Relaxed structures from a DFT study of these cases:
- W on Ga's site with added F near the interface of amorphous Al2O3 on amorphous InGaZnO4
- W on Ga's site near the interface of amorphous Al2O3 on amorphous InGaZnO4

They can include metastable forms and reference structures, such as a clean host or a free molecule. Learned potentials proposed many of the starting structures, and made any amorphous part.

A periodic cell (Al52Ga20In20O158Zn20), relaxed in r2SCAN:
270
Lattice="11 0 0 0 11 0 0 0 25.6374" pbc="T T T"
Ga 8.289 3.734 0.337
O 7.611 9.457 0.266
O 0.306 9.916 0.271
Zn 6.966 0.26 0.473
In 2.573 3.911 0.492
Zn 3.621 0.535 0.587
O 5.699 7.208 0.777
Ga 5.685 5.268 1.073
In 10.92 6.112 1.125
O 1.362 7.7 1.143
In 9.451 9.05 1.126
O 5.895 3.206 1.159
O 8.936 5.286 1.182
In 3.509 7.45 1.162
O 3.833 5.352 1.327
O 3.417 9.747 1.401
O 3.117 2.159 1.6
O 9.102 2.588 1.567
Zn 0 2.854 1.69
O 0.499 0.948 1.808
Zn 1.565 9.628 1.832
O 5.779 0.316 2.029
O 0.908 4.47 2.192
Ga 5.863 2.056 2.538
O 9.795 7.451 2.56
O 9.004 10.452 2.638
O 6.338 5.437 2.874
Zn 8.52 5.734 3.077
In 4.622 9.909 3.109
Ga 10.573 0.204 3.213
O 4.124 7.808 3.253
Ga 2.864 1.861 3.379
Zn 8.85 2.699 3.465
O 0.648 9.651 3.572
O 7.183 1.878 3.805
O 1.38 6.735 3.797
O 4.615 2.511 3.865
Ga 1.448 4.865 3.927
Ga 10.967 7.879 3.949
O 3.143 0.133 3.994
Zn 5.011 4.532 4.008
In 6.037 7.248 4.078
O 6.352 9.287 4.057
O 1.652 2.85 4.3
O 9.285 4.328 4.337
In 7.678 10.854 4.332
O 10.075 1.333 4.562
O 3.247 4.99 4.605
Zn 3.117 7.013 4.817
O 7.874 6.669 4.888
Zn 2.02 9.986 5.016
Ga 5.559 2.127 5.521
Zn 10.892 2.941 5.513
O 6.104 3.931 5.593
O 10.566 7.884 5.694
O 0.759 4.769 5.761
O 5.003 6.695 5.844
O 8.897 10.03 5.807
O 6.447 0.619 5.923
In 8.17 4.758 6.026
O 2.717 8.464 6.079
In 2.629 3.705 6.234
In 8.556 8.049 6.415
O 3.984 2.011 6.575
Zn 0.092 6.288 6.728
O 1.032 10.535 6.672
In 10.024 0.449 6.879
O 9.57 2.59 7.02
O 1.264 2.346 7.089
Zn 5.486 5.007 7.178
Zn 2.485 0.76 7.322
O 9.192 6.182 7.328
In 4.751 7.948 7.487
Ga 1.532 8.878 7.465
O 4.364 10.02 7.646
O 6.891 8.599 7.745
In 6.367 10.759 7.806
O 3.726 4.248 7.913
O 7.317 4.351 7.913
O 0.862 7.347 8.113
O 8.376 0.306 8.281
Ga 4.279 2.506 8.529
O 6.012 1.84 8.622
In 8.041 2.479 8.553
O 5.219 6.204 8.653
In 0.195 2.921 8.787
Zn 8.592 5.458 9.039
O 10.867 0.848 9.095
O 3.237 0.994 9.132
O 2.023 9.486 9.222
Ga 3.894 10.105 9.538
O 9.451 3.731 9.68
O 4.489 8.289 9.736
Ga 4.021 5.337 9.784
O 1.557 3.902 9.968
Zn 1.16 7.761 9.993
In 6.621 8.373 9.977
O 5.759 10.505 10.042
Zn 1.331 0.056 10.235
O 4.363 3.445 10.224
In 9.302 10.887 10.223
O 7.816 6.582 10.385
Zn 6.065 1.376 10.59
O 2.643 6.495 10.592
O 8.492 9.063 10.558
O 8.033 1.558 10.651
O 10.732 6.836 10.951
Ga 2.799 2.965 11.09
O 10.951 10.014 11.278
O 1.956 1.406 11.492
O 4.943 5.833 11.508
Ga 9.118 7.534 11.473
Ga 4.1 7.612 11.54
In 1.046 5.268 11.597
Zn 6.763 5.516 11.63
O 3.401 9.661 11.703
In 9.137 2.882 11.758
O 5.855 8.393 12.066
O 5.144 1.316 12.255
Zn 5.199 10.348 12.335
O 10.959 3.516 12.381
O 8.163 4.588 12.411
O 2.7 4.136 12.497
O 10.109 1.043 12.862
Ga 0.911 1.61 12.943
Ga 10.756 10.055 13.111
O 8.42 7.679 13.17
Ga 2.481 9.206 13.238
Zn 4.187 5.011 13.263
O 3.428 7.487 13.303
O 0.763 8.439 13.433
O 0.515 5.651 13.624
Ga 5.864 2.183 13.652
Ga 6.823 8.403 13.679
O 7.733 2.27 13.787
O 5.848 4.023 13.811
O 1.413 10.873 13.826
O 6.363 10.194 14.024
Al 7.758 4.127 14.068
Al 0.073 4.061 14.179
O 1.014 2.581 14.419
Al 0.673 7.083 14.544
O 9.572 10.083 14.525
In 9.261 1.196 14.876
O 9.429 3.808 14.875
O 7.496 5.614 15.044
O 3.175 9.359 15.013
O 4.143 5.758 15.221
Al 3.719 7.588 15.177
O 5.783 7.648 15.19
O 5.326 1.531 15.336
O 2.04 6.858 15.593
O 10.27 7.282 15.572
Al 1.944 10.508 15.589
Al 6.201 10.982 15.592
O 3.088 3.484 15.844
Al 5.833 5.769 15.761
Al 9.862 9.014 15.889
Al 2.485 5.15 16.037
Al 8.706 6.548 15.991
Al 1.447 2.596 16.134
O 0.671 4.351 16.082
O 7.812 0.388 16.229
O 2.266 1.05 16.29
O 8.225 8.302 16.278
O 0.489 9.711 16.327
Al 4.603 2.817 16.406
O 10.547 1.944 16.533
Al 9.817 3.638 16.709
O 5.762 4.162 16.693
O 5.555 9.815 16.743
Al 6.547 8.277 16.874
O 8.956 5.225 17.182
O 3.98 7.724 17.235
O 8.073 2.886 17.254
O 6.658 6.438 17.348
Al 7.279 4.432 17.583
O 2.752 10.21 17.676
Al 7.89 1.222 17.789
O 2.523 5.303 17.812
Al 4.222 9.364 17.805
O 4.31 1.993 17.918
Al 0.99 9.634 18.049
Al 2.646 1.09 18.133
O 1.566 2.648 18.055
Al 2.769 6.956 18.306
O 10.336 3.583 18.512
O 1.395 8.002 18.53
O 6.483 0.586 18.645
Al 10.892 1.846 18.623
Al 1.17 4.384 18.625
O 10.23 9.162 18.593
O 6.759 8.568 18.667
O 0.892 0.264 18.806
O 9.321 0.876 18.764
O 0.13 5.816 18.896
Al 7.214 6.858 19.122
Al 9.466 5.121 19.211
O 7.476 4.81 19.309
O 8.952 6.905 19.333
Al 10.715 7.51 19.272
Al 5.129 1.576 19.463
O 4.564 9.395 19.613
Al 9.488 10.358 19.654
Al 6.389 10.024 19.767
O 3.344 0.949 19.872
O 3.47 6.797 19.927
O 1.893 4.291 20.327
O 5.967 6.455 20.338
O 0.46 1.962 20.429
O 6.012 2.863 20.433
O 7.997 10.209 20.495
Al 0.979 0.243 20.704
Al 4.846 7.815 20.738
Al 6.179 4.686 20.769
O 2.082 9.797 20.844
O 5.574 0.413 20.87
O 9.784 4.768 20.936
Al 3.762 10.533 20.909
Al 2.957 5.53 21.039
O 0.125 7.536 21.005
O 10.444 10.428 21.091
Al 1.31 3.044 21.459
O 6.194 8.834 21.46
O 4.392 4.642 21.619
Al 6.616 1.716 21.806
Al 0.057 5.842 21.806
Al 1.681 8.214 21.781
O 3.622 8.23 22.033
Al 7.608 9.647 22.119
O 8.297 2.38 22.24
O 1.825 6.304 22.152
O 7.214 4.905 22.29
Al 8.902 4.243 22.388
O 1.014 0.52 22.517
O 2.713 2.504 22.485
O 0.423 3.983 22.637
O 3.863 10.945 22.718
Al 4.156 3.437 22.9
Al 10.628 10.28 22.873
O 6.99 0.125 22.986
O 9.064 9.102 22.988
O 5.647 2.507 23.088
O 9.784 5.982 23.086
Al 2.486 0.893 23.286
O 0.783 8.899 23.288
Al 6.601 5.769 23.718
O 5.039 6.429 23.683
Al 4.137 7.886 23.669
Al 5.348 10.791 23.671
Al 9.266 7.497 23.774
Al 8.754 1.764 23.854
O 10.024 0.552 24.195
O 9.33 3.569 24.222
O 7.58 7.174 24.242
Al 0.119 3.912 24.337
O 5.364 9.114 24.273
O 4.067 3.503 24.675
O 2.813 7.983 24.785
O 2.16 0.549 24.941
Al 5.726 2.67 24.973
Al 1.052 8.398 25.022
O 5.199 0.849 25.087
O 7.519 1.966 25.133
O 6.706 4.612 25.096
O 1.004 5.134 25.213
O 10.265 7.673 25.235
Al 6.546 8.214 25.263
O 0.596 2.57 25.384
Al 0.477 0.735 25.536
